Relaxed surfaces of Cs4SnSe4 (P-43n)

Miller indices refer to the conventional cell with roughly a = 14.8 Å. A slab's termination, or an adsorbate's site, needn't be the most stable one. Unless it was free, the lattice is the bulk crystal's, which may come from another functional.

A (100) slab (32 Cs, 32 Se and 8 Sn atoms), relaxed in r2SCAN+rVV10 with the first 27 atoms held:
72
Lattice="14.4666 0 0 0 14.4666 0 0 0 29.4619" pbc="T T F"
Se 5.813 2.232 11.997
Se 8.654 12.235 11.997
Cs 9.428 1.244 12.401
Cs 5.039 13.222 12.401
Cs 2.201 2.201 12.623
Cs 5.254 5.989 12.616
Cs 9.212 8.477 12.616
Cs 12.266 12.266 12.623
Se 1.575 5.813 12.654
Se 12.892 8.654 12.654
Sn 0 7.233 14.039
Se 13.046 5.658 15.423
Se 1.42 8.808 15.423
Cs 13.222 1.979 15.461
Cs 9.434 5.033 15.455
Cs 5.033 9.434 15.455
Cs 1.244 12.488 15.461
Cs 5.989 2.194 15.676
Cs 8.477 12.272 15.676
Se 9.465 1.42 16.08
Se 5.001 13.046 16.08
Se 2.232 1.575 16.235
Se 5.775 5.775 16.197
Se 8.692 8.692 16.197
Se 12.235 12.892 16.235
Cs 2.194 5.254 16.411
Cs 12.272 9.212 16.411
Cs 12.539 2.431 8.277
Se 13.567 6.416 8.292
Se 0.9 8.05 8.292
Cs 1.928 12.035 8.277
Cs 9.381 6.004 8.359
Cs 5.086 8.463 8.359
Cs 5.158 1.288 8.468
Cs 9.309 13.179 8.468
Se 1.561 1.321 8.916
Se 8.783 2.266 8.903
Se 5.684 12.201 8.903
Se 12.905 13.145 8.916
Se 5.815 5.064 9.006
Se 8.651 9.403 9.006
Cs 2.134 4.902 9.187
Cs 12.333 9.564 9.187
Sn 0 0 10.4
Sn 7.302 3.626 10.455
Sn 7.165 10.84 10.455
Cs 12.559 5.13 11.607
Cs 1.908 9.336 11.607
Se 13.079 1.546 11.846
Se 1.387 12.92 11.846
Se 8.868 5.005 11.893
Se 5.599 9.462 11.893
Sn 3.615 0.007 17.659
Sn 7.233 7.233 17.668
Sn 10.852 14.459 17.659
Cs 12.266 5.247 18.842
Cs 2.2 9.219 18.842
Se 12.266 1.551 19.064
Se 8.673 5.757 19.13
Se 5.794 8.709 19.13
Se 2.201 12.916 19.064
Se 5.002 1.453 19.21
Se 9.464 13.014 19.21
Cs 8.528 2.142 19.612
Cs 5.938 12.325 19.612
Cs 1.285 2.005 19.845
Cs 13.182 12.461 19.845
Cs 4.968 5.131 19.854
Cs 9.498 9.335 19.854
Se 1.321 5.727 20.005
Se 13.146 8.74 20.005
Sn 0 7.233 21.591

A (110) slab (32 Cs, 32 Se and 8 Sn atoms), relaxed in r2SCAN+rVV10 with the first 18 atoms held:
72
Lattice="14.4666 0 0 0 20.4589 0 0 0 26.6094" pbc="T T F"
Se 1.42 2.692 12.84
Se 8.654 7.538 12.84
Cs 5.039 12.509 12.785
Cs 12.272 18.18 12.785
Sn 7.233 0 13.305
Se 8.692 2.063 13.305
Cs 5.033 3.112 13.305
Cs 12.266 7.117 13.305
Se 1.459 8.167 13.305
Sn 0 10.229 13.305
Se 1.459 12.292 13.305
Cs 12.266 13.342 13.305
Cs 5.033 17.347 13.305
Se 8.692 18.396 13.305
Cs 12.272 2.279 13.824
Cs 5.039 7.95 13.824
Se 8.654 12.921 13.769
Se 1.42 17.767 13.769
Cs 6.21 15.084 7.136
Se 9.353 14.009 8.407
Cs 12.493 12.577 8.536
Se 1.516 2.756 8.762
Se 8.842 7.539 8.787
Cs 4.946 2.653 8.94
Cs 12.26 7.393 8.981
Sn 10.47 16.202 9.012
Se 4.291 13.945 9.651
Se 4.487 16.338 9.881
Cs 2.474 10.629 10.286
Se 12.512 15.506 10.306
Cs 9.551 20.27 10.294
Se 12.997 0.547 10.704
Sn 14.421 2.621 10.705
Cs 9.323 4.455 10.708
Cs 2.131 5.759 10.749
Sn 7.207 7.561 10.688
Se 5.757 9.622 10.704
Se 5.765 5.469 10.827
Cs 9.171 10.753 10.903
Cs 2.066 19.927 10.92
Se 12.961 4.688 11.009
Se 13.121 10.216 11.118
Se 5.792 0.017 11.24
Cs 1.402 15.28 11.229
Cs 7.553 15.268 11.386
Cs 0.319 5.038 15.224
Cs 8.635 5.05 15.38
Se 13.025 10.246 15.369
Se 5.888 20.446 15.491
Se 5.728 14.918 15.601
Cs 1.938 0.524 15.706
Cs 9.299 9.698 15.689
Se 12.998 15.699 15.783
Se 5.763 10.776 15.906
Sn 7.188 12.851 15.905
Cs 2.09 14.685 15.902
Cs 9.364 15.989 15.861
Sn 14.44 17.791 15.922
Se 12.991 19.852 15.906
Cs 9.707 0.4 16.323
Se 5.279 5.276 16.304
Cs 2.318 10.041 16.316
Se 11.72 6.108 16.728
Se 11.524 3.716 16.959
Sn 3.237 5.973 17.597
Cs 5.027 17.622 17.628
Cs 12.18 12.882 17.669
Se 8.749 12.985 17.848
Se 1.609 17.768 17.822
Cs 5.26 2.347 18.073
Se 2.12 3.779 18.202
Cs 13.444 4.854 19.474

A (100) slab (32 Cs, 32 Se and 8 Sn atoms), relaxed in r2SCAN+rVV10 with the first 28 atoms held:
72
Lattice="14.4666 0 0 0 14.4666 0 0 0 30.8466" pbc="T T F"
Cs 9.428 1.244 12.401
Cs 5.039 13.222 12.401
Cs 2.201 2.201 12.623
Cs 5.254 5.989 12.616
Cs 9.212 8.477 12.616
Cs 12.266 12.266 12.623
Se 1.575 5.813 12.654
Se 12.892 8.654 12.654
Sn 0 7.233 14.039
Se 13.046 5.658 15.423
Se 1.42 8.808 15.423
Cs 13.222 1.979 15.461
Cs 9.434 5.033 15.455
Cs 5.033 9.434 15.455
Cs 1.244 12.488 15.461
Cs 5.989 2.194 15.676
Cs 8.477 12.272 15.676
Se 9.465 1.42 16.08
Se 5.001 13.046 16.08
Se 2.232 1.575 16.235
Se 5.775 5.775 16.197
Se 8.692 8.692 16.197
Se 12.235 12.892 16.235
Cs 2.194 5.254 16.411
Cs 12.272 9.212 16.411
Sn 3.617 0 17.655
Sn 10.85 0 17.655
Sn 7.233 7.233 17.655
Cs 8.881 6.082 8.224
Cs 5.023 8.617 8.249
Cs 2.074 12.084 8.192
Cs 12.21 2.054 8.286
Se 1.531 8.65 8.338
Cs 4.978 1.289 8.541
Cs 9.322 13.143 8.465
Se 8.649 2.264 8.801
Se 1.35 1.644 8.945
Se 5.786 12.249 8.908
Se 12.945 13.112 8.941
Se 8.837 9.475 9.025
Se 5.65 5.032 9.057
Cs 2.05 5.345 9.079
Cs 12.771 9.533 9.091
Sn 0 0.065 10.387
Sn 7.249 3.617 10.422
Sn 7.228 10.833 10.438
Cs 2.035 9.462 11.67
Se 8.88 5.021 11.775
Cs 12.517 5.017 11.79
Se 1.451 13.066 11.832
Se 12.976 1.495 11.875
Se 5.695 9.443 11.889
Se 5.854 2.234 12.014
Se 8.655 12.251 11.996
Cs 11.989 4.94 18.719
Cs 2.315 9.31 18.861
Se 12.288 1.503 19.079
Se 8.631 5.708 19.106
Se 2.196 12.949 19.082
Se 5.013 1.456 19.196
Se 5.848 8.712 19.157
Se 9.478 12.998 19.203
Cs 5.961 12.334 19.622
Cs 8.54 2.08 19.714
Cs 1.293 2.055 19.906
Cs 5.104 5.106 19.901
Cs 13.198 12.579 19.898
Se 1.6 5.872 19.956
Se 13.315 8.998 19.961
Cs 9.539 9.198 19.975
Sn 14.078 6.894 20.996
Se 12.615 5.586 22.359

A (210) slab (64 Cs, 64 Se and 16 Sn atoms), relaxed in r2SCAN+rVV10 with the first 77 atoms held:
144
Lattice="14.4666 0 0 0 32.3483 0 0 0 31.5486" pbc="T T F"
Cs 5.033 0.282 12.398
Se 12.892 8.343 12.416
Cs 13.222 16.561 12.593
Se 2.232 17.434 12.608
Se 8.692 1.278 12.729
Cs 1.979 9.573 12.666
Se 5.658 9.432 12.779
Se 9.465 17.365 12.816
Se 5.813 25.468 12.848
Se 1.42 0.534 12.971
Cs 2.201 24.894 13.1
Sn 7.233 3.235 13.382
Sn 7.233 11.322 13.382
Sn 3.617 19.409 13.382
Sn 10.85 19.409 13.382
Sn 7.233 27.496 13.382
Cs 2.201 13.924 13.664
Se 1.42 5.936 13.792
Se 5.813 13.35 13.916
Se 9.465 21.453 13.948
Se 8.692 5.192 14.034
Se 5.658 29.386 13.985
Cs 1.979 29.245 14.097
Se 2.232 21.384 14.155
Cs 13.222 22.257 14.17
Se 12.892 30.475 14.348
Cs 5.033 6.187 14.366
Cs 5.989 22.161 14.46
Cs 9.212 30.52 14.522
Cs 12.272 5.233 14.595
Cs 9.428 14.153 14.619
Se 13.008 13.592 14.66
Sn 0 0 14.999
Cs 12.488 27.019 15.21
Se 5.775 2.583 15.339
Se 8.654 10.532 15.325
Se 8.808 26.845 15.255
Se 5.001 18.636 15.357
Se 12.235 18.843 15.426
Cs 12.266 9.987 15.632
Cs 2.194 3.007 15.708
Se 13.046 1.943 15.789
Se 1.459 10.982 15.964
Cs 1.244 18.331 16.133
Cs 8.477 18.62 16.23
Cs 9.434 2.251 16.334
Se 1.575 26.482 16.344
Cs 5.039 10.613 16.389
Cs 5.254 26.594 16.485
Sn 0 12.939 16.617
Cs 5.254 31.633 16.748
Cs 5.039 15.266 16.844
Cs 9.434 23.628 16.899
Se 1.575 31.745 16.889
Cs 8.477 7.258 17.004
Cs 1.244 7.547 17.1
Se 1.459 14.896 17.269
Se 13.046 23.936 17.445
Cs 2.194 22.872 17.525
Cs 12.266 15.892 17.601
Se 12.235 7.036 17.807
Se 5.001 7.243 17.877
Se 8.654 15.346 17.909
Se 5.775 23.296 17.894
Cs 12.488 31.208 18.023
Se 8.808 31.382 17.978
Sn 0 25.879 18.234
Cs 9.428 11.726 18.614
Se 13.008 12.287 18.573
Cs 12.272 20.646 18.638
Cs 9.212 27.707 18.711
Cs 5.989 3.718 18.774
Cs 5.033 19.691 18.867
Se 12.892 27.752 18.885
Cs 13.222 3.622 19.063
Se 2.232 4.495 19.078
Cs 1.979 28.982 19.136
Se 12.931 26.347 8.308
Cs 12.497 22.986 9.222
Se 1.475 23.725 9.626
Se 1.59 7.159 9.927
Cs 5.014 7.215 10.13
Cs 4.802 23.454 10.118
Sn 0.119 25.843 10.089
Cs 4.993 28.189 10.464
Cs 9.56 4.1 10.594
Cs 8.492 19.964 10.669
Cs 1.244 20.373 10.689
Se 1.539 27.763 10.883
Cs 12.28 28.638 11.002
Cs 2.142 3.53 11.065
Se 13.076 4.428 11.126
Se 12.191 19.955 11.302
Se 5.836 3.942 11.379
Se 5.043 20.137 11.405
Se 8.572 28.201 11.382
Se 8.836 11.877 11.535
Cs 12.212 11.651 11.596
Sn 14.445 6.47 11.707
Cs 12.329 1.153 12.213
Cs 9.617 24.824 12.23
Se 13.134 25.174 12.153
Cs 9.23 8.319 12.35
Cs 5.98 16.559 12.325
Se 5.573 28.905 19.085
Se 5.826 12.54 19.201
Se 8.666 20.644 19.207
Se 9.504 4.32 19.317
Cs 2.342 11.913 19.43
Se 1.397 19.831 19.488
Sn 10.861 6.401 19.846
Sn 3.635 6.504 19.851
Sn 7.197 14.557 19.904
Sn 7.211 22.619 19.86
Sn 7.185 30.688 19.895
Cs 2.615 1.078 19.977
Se 1.475 25.359 20.235
Se 5.889 0.505 20.306
Se 9.434 8.408 20.424
Se 5.641 16.509 20.396
Cs 1.983 16.371 20.513
Se 8.731 24.523 20.514
Se 2.183 8.475 20.557
Cs 13.121 9.216 20.6
Se 12.827 17.445 20.703
Cs 5.999 9.345 20.941
Cs 9.207 17.555 20.889
Cs 5.272 25.777 20.9
Cs 9.27 1.051 21.149
Cs 12.344 24.796 21.057
Sn 14.35 19.315 21.537
Cs 12.159 14.19 21.625
Se 8.664 29.946 21.733
Se 4.977 5.781 21.841
Se 8.746 13.953 21.767
Se 12.28 5.81 21.852
Se 5.796 21.936 21.856
Se 13.015 21.382 22.098
Cs 2.083 22.324 22.084
Cs 1.315 5.696 22.594
Cs 8.458 5.697 22.56
Cs 9.526 21.741 22.65
Cs 4.865 18.696 23.065
Se 1.431 18.596 23.359

A (211) slab (64 Cs, 64 Se and 16 Sn atoms), relaxed in r2SCAN+rVV10 with the first 46 atoms held:
144
Lattice="20.4589 0 0 0 25.0569 0 0 0 28.9414" pbc="T T F"
Se 2.692 0.441 12.366
Sn 17.902 10.44 12.414
Se 17.767 12.969 12.366
Sn 2.557 22.969 12.414
Cs 17.776 6.661 12.663
Cs 2.683 19.189 12.663
Cs 8.066 7.758 12.787
Cs 12.393 20.287 12.787
Cs 2.164 7.51 12.963
Cs 18.295 20.038 12.963
Cs 5.267 11.48 13.203
Cs 15.192 24.009 13.203
Se 5.224 5.334 13.291
Se 15.235 17.863 13.291
Cs 0.52 11.935 14.045
Cs 19.939 24.463 14.045
Se 14.77 5.334 14.096
Se 10.694 5.554 14.13
Cs 14.672 11.48 14.103
Se 5.689 17.863 14.096
Se 9.765 18.082 14.13
Cs 5.787 24.009 14.103
Se 0 5.018 14.462
Cs 10.229 11.258 14.532
Se 0 17.547 14.462
Cs 10.229 23.786 14.532
Cs 7.95 3.333 14.752
Se 17.927 9.73 14.845
Cs 12.509 15.862 14.752
Se 2.532 22.259 14.845
Cs 3.112 2.906 15.047
Cs 17.347 2.906 15.047
Cs 3.112 15.434 15.047
Cs 17.347 15.434 15.047
Cs 12.509 2.485 15.352
Sn 12.787 6.264 15.367
Cs 7.95 15.013 15.352
Sn 7.672 18.793 15.367
Se 12.761 8.793 15.508
Se 7.697 21.322 15.508
Se 2.997 9.73 15.65
Se 17.462 22.259 15.65
Se 7.233 9.552 15.776
Se 13.226 22.08 15.776
Cs 4.962 6.661 16.611
Cs 15.497 19.189 16.611
Se 19.164 1.196 8.466
Se 1.294 13.725 8.466
Se 10.218 0.712 8.677
Se 10.241 13.24 8.677
Cs 7.562 10.154 8.976
Cs 18.918 11.967 9.05
Cs 12.897 22.682 8.976
Cs 1.541 24.496 9.05
Cs 2.433 10.3 9.214
Cs 18.026 22.828 9.214
Cs 13.297 11.29 9.252
Cs 7.162 23.818 9.252
Se 15.363 0.004 9.442
Se 5.096 12.532 9.442
Cs 13.388 2.667 9.455
Cs 7.071 15.195 9.455
Se 7.195 5.724 9.743
Se 13.264 18.252 9.743
Sn 17.182 1.679 9.956
Se 2.888 5.435 10.024
Sn 3.277 14.207 9.956
Se 17.571 17.964 10.024
Se 16.579 4.129 10.156
Se 3.88 16.657 10.156
Cs 5.174 2.695 10.625
Cs 15.285 15.223 10.625
Cs 20.337 3.573 10.786
Cs 9.751 3.704 10.843
Cs 0.121 16.101 10.786
Cs 10.707 16.233 10.843
Sn 5.054 6.345 10.879
Sn 15.405 18.874 10.879
Sn 10.308 12.483 11.044
Sn 10.151 25.011 11.044
Se 4.994 8.835 11.16
Se 15.873 9.552 11.236
Se 10.517 9.945 11.184
Se 15.465 21.363 11.16
Se 4.586 22.081 11.236
Se 9.942 22.474 11.184
Se 20.014 9.504 11.456
Se 0.445 22.033 11.456
Cs 13.066 7.502 11.76
Cs 7.393 20.03 11.76
Se 7.996 0.85 12.156
Se 12.463 13.379 12.156
Se 17.92 1.099 12.327
Se 2.539 13.628 12.327
Se 12.065 0.878 12.386
Se 8.394 13.407 12.386
Cs 0.143 7.983 16.522
Cs 20.316 20.512 16.522
Cs 15.975 7.543 16.646
Cs 4.484 20.071 16.646
Sn 20.409 4.305 16.869
Sn 5.125 10.384 16.881
Sn 0.05 16.833 16.869
Sn 15.334 22.912 16.881
Se 15.195 0.428 17.065
Cs 9.558 7.188 17.074
Cs 18.01 12.244 17.142
Se 5.264 12.957 17.065
Cs 10.9 19.717 17.074
Cs 2.449 24.773 17.142
Se 5.576 1.047 17.21
Se 14.882 13.575 17.21
Se 9.758 0.989 17.362
Se 20.081 1.818 17.383
Se 10.701 13.518 17.362
Se 0.378 14.346 17.383
Se 12.753 5.518 17.843
Se 7.706 18.046 17.843
Se 2.08 4.968 18.09
Se 18.379 17.496 18.09
Se 7.594 4.478 18.233
Se 18.505 5.472 18.151
Se 12.865 17.007 18.233
Se 1.954 18 18.151
Sn 7.644 1.941 18.392
Cs 15.556 3.573 18.356
Sn 12.815 14.469 18.392
Cs 4.903 16.101 18.356
Cs 12.916 10.775 18.516
Cs 7.543 23.303 18.516
Cs 2.317 11.694 18.649
Cs 18.142 24.222 18.649
Cs 8.038 11.478 18.807
Cs 12.421 24.007 18.807
Se 5.053 9.513 19.246
Se 15.406 22.041 19.246
Cs 10.56 3.545 19.872
Cs 9.899 16.073 19.872
Cs 4.756 3.497 19.991
Cs 15.703 16.026 19.991
Cs 20.357 3.748 20.46
Cs 0.102 16.277 20.46
Se 7.591 1.251 20.8
Se 12.868 13.78 20.8
